Relaxed crystal structures

ZnCo2O4 (R3m), relaxed in r2SCAN:
{"group": "R3m", "cell": {"a": 5.715, "c": 14.237}, "sites": [["Zn", "3a", 0, 0, 0], ["Zn", "3a", 0, 0, 0.3793], ["Co", "3a", 0, 0, 0.6235], ["Co", "9b", 0.5009, 0.4991, 0.5005], ["O", "3a", 0, 0, 0.2376], ["O", "3a", 0, 0, 0.7618], ["O", "9b", 0.1522, 0.8478, 0.0946], ["O", "9b", 0.8425, 0.1575, 0.9061]]}
